Relaxed structures from a DFT study of RuO3(OH) adsorbed on Al-terminated RuAl(100)

They can include metastable forms and reference structures, such as a clean host or a free molecule. Learned potentials proposed many of the starting structures, and made any amorphous part.

A slab (Al48HO4Ru37), relaxed in rev-vdW-DF2 with the first 48 atoms held:
90
Lattice="10.7907 0 0 -4.1503 9.9606 0 0 0 25" pbc="T T F"
Al 0 0 6
Al 4.15 0.83 6
Al 8.3 1.66 6
Al 1.66 2.49 6
Al 5.81 3.32 6
Al -0.83 4.15 6
Al 3.32 4.98 6
Al 7.471 5.81 6
Al 0.83 6.64 6
Al 4.98 7.471 6
Al -1.66 8.3 6
Al 2.49 9.131 6
Ru 2.075 0.415 7.496
Ru 6.225 1.245 7.496
Ru -0.415 2.075 7.496
Ru 3.735 2.905 7.496
Ru 7.886 3.735 7.496
Ru 1.245 4.565 7.496
Ru 5.395 5.395 7.496
Ru -1.245 6.225 7.496
Ru 2.905 7.056 7.496
Ru 7.055 7.886 7.496
Ru 0.415 8.716 7.496
Ru 4.565 9.546 7.496
Al 0 0 8.993
Al 4.15 0.83 8.993
Al 8.3 1.66 8.993
Al 1.66 2.49 8.993
Al 5.81 3.32 8.993
Al -0.83 4.15 8.993
Al 3.32 4.98 8.993
Al 7.471 5.81 8.993
Al 0.83 6.64 8.993
Al 4.98 7.471 8.993
Al -1.66 8.3 8.993
Al 2.49 9.131 8.993
Ru 2.075 0.415 10.489
Ru 6.225 1.245 10.489
Ru -0.415 2.075 10.489
Ru 3.735 2.905 10.489
Ru 7.886 3.735 10.489
Ru 1.245 4.565 10.489
Ru 5.395 5.395 10.489
Ru -1.245 6.225 10.489
Ru 2.905 7.056 10.489
Ru 7.055 7.886 10.489
Ru 0.415 8.716 10.489
Ru 4.565 9.546 10.489
Al -0.782 4.147 11.923
Al 7.447 5.843 11.928
Al 6.651 9.923 11.925
Al 4.179 0.813 12.02
Al 8.247 1.682 11.99
Al 1.738 2.472 11.969
Al 5.837 3.311 12.001
Al 3.314 4.98 11.962
Al 0.781 6.643 12.009
Al 4.916 7.507 11.964
Al -1.632 8.261 12.011
Al 2.457 9.155 12.017
Ru -0.377 2.001 13.342
Ru 7.979 3.873 13.431
Ru 5.377 5.436 13.443
Ru 7.009 7.896 13.426
Ru 1.265 4.548 13.504
Ru -1.339 6.067 13.53
Ru 2.092 0.342 13.572
Ru 3.83 2.92 13.577
Ru 2.815 7.056 13.553
Ru 4.54 9.638 13.564
Ru 6.283 1.347 13.701
Ru 0.354 8.642 13.664
Al 1.732 2.446 14.726
Al 4.88 7.537 14.723
Al 4.173 0.813 14.84
Al 3.331 4.994 14.783
Al 2.455 9.151 14.83
Al 6.638 9.945 14.772
Al -0.588 3.809 14.889
Al 8.412 1.847 14.998
Al 5.992 3.528 14.996
Al 0.696 6.499 15.009
Al -1.777 8.124 14.986
Al 7.111 6.13 15.169
O 9.234 2.946 16.214
O 6.853 4.616 16.214
Ru -1.896 5.101 16.273
O -2.514 7.103 16.323
O 0.075 6.002 16.681
H -0.139 6.708 17.32

A slab (Al48HO4Ru37, net moment 0.7 μB), relaxed in rev-vdW-DF2 with the first 48 atoms held:
90
Lattice="10.7907 0 0 -4.1503 9.9606 0 0 0 25" pbc="T T F"
Al 0 0 6
Al 4.15 0.83 6
Al 8.3 1.66 6
Al 1.66 2.49 6
Al 5.81 3.32 6
Al -0.83 4.15 6
Al 3.32 4.98 6
Al 7.471 5.81 6
Al 0.83 6.64 6
Al 4.98 7.471 6
Al -1.66 8.3 6
Al 2.49 9.131 6
Ru 2.075 0.415 7.496
Ru 6.225 1.245 7.496
Ru -0.415 2.075 7.496
Ru 3.735 2.905 7.496
Ru 7.886 3.735 7.496
Ru 1.245 4.565 7.496
Ru 5.395 5.395 7.496
Ru -1.245 6.225 7.496
Ru 2.905 7.056 7.496
Ru 7.055 7.886 7.496
Ru 0.415 8.716 7.496
Ru 4.565 9.546 7.496
Al 0 0 8.993
Al 4.15 0.83 8.993
Al 8.3 1.66 8.993
Al 1.66 2.49 8.993
Al 5.81 3.32 8.993
Al -0.83 4.15 8.993
Al 3.32 4.98 8.993
Al 7.471 5.81 8.993
Al 0.83 6.64 8.993
Al 4.98 7.471 8.993
Al -1.66 8.3 8.993
Al 2.49 9.131 8.993
Ru 2.075 0.415 10.489
Ru 6.225 1.245 10.489
Ru -0.415 2.075 10.489
Ru 3.735 2.905 10.489
Ru 7.886 3.735 10.489
Ru 1.245 4.565 10.489
Ru 5.395 5.395 10.489
Ru -1.245 6.225 10.489
Ru 2.905 7.056 10.489
Ru 7.055 7.886 10.489
Ru 0.415 8.716 10.489
Ru 4.565 9.546 10.489
Al 4.184 0.838 12.007
Al 8.272 1.651 12.002
Al 1.668 2.49 11.962
Al 5.811 3.293 12.005
Al -0.836 4.151 11.96
Al 3.32 4.983 11.969
Al 7.467 5.805 11.963
Al 0.832 6.647 11.965
Al 4.977 7.468 11.967
Al -1.655 8.304 11.963
Al 2.484 9.158 12.007
Al 6.64 9.955 11.964
Ru 2.083 0.415 13.506
Ru -0.408 2.076 13.485
Ru 3.746 2.895 13.522
Ru 7.869 3.719 13.511
Ru 1.238 4.568 13.511
Ru 5.393 5.391 13.513
Ru -1.248 6.222 13.496
Ru 2.899 7.064 13.52
Ru 7.057 7.878 13.512
Ru 0.428 8.737 13.521
Ru 4.551 9.546 13.518
Ru 6.238 1.25 13.696
Al 0 0.001 14.767
Al 1.662 2.49 14.772
Al -0.848 4.144 14.771
Al 3.314 4.978 14.775
Al 7.474 5.791 14.779
Al 0.817 6.652 14.775
Al 4.978 7.473 14.782
Al -1.649 8.296 14.765
Al 8.424 1.679 14.943
Al 4.078 0.825 14.979
Al 5.773 3.41 14.987
Al 2.496 9.044 15.003
Ru 6.378 1.3 16.64
O 8.221 1.643 16.695
O 5.754 3.068 16.731
O 2.288 9.366 16.74
O 4.199 0.855 16.779
H 0.066 9.95 17.225
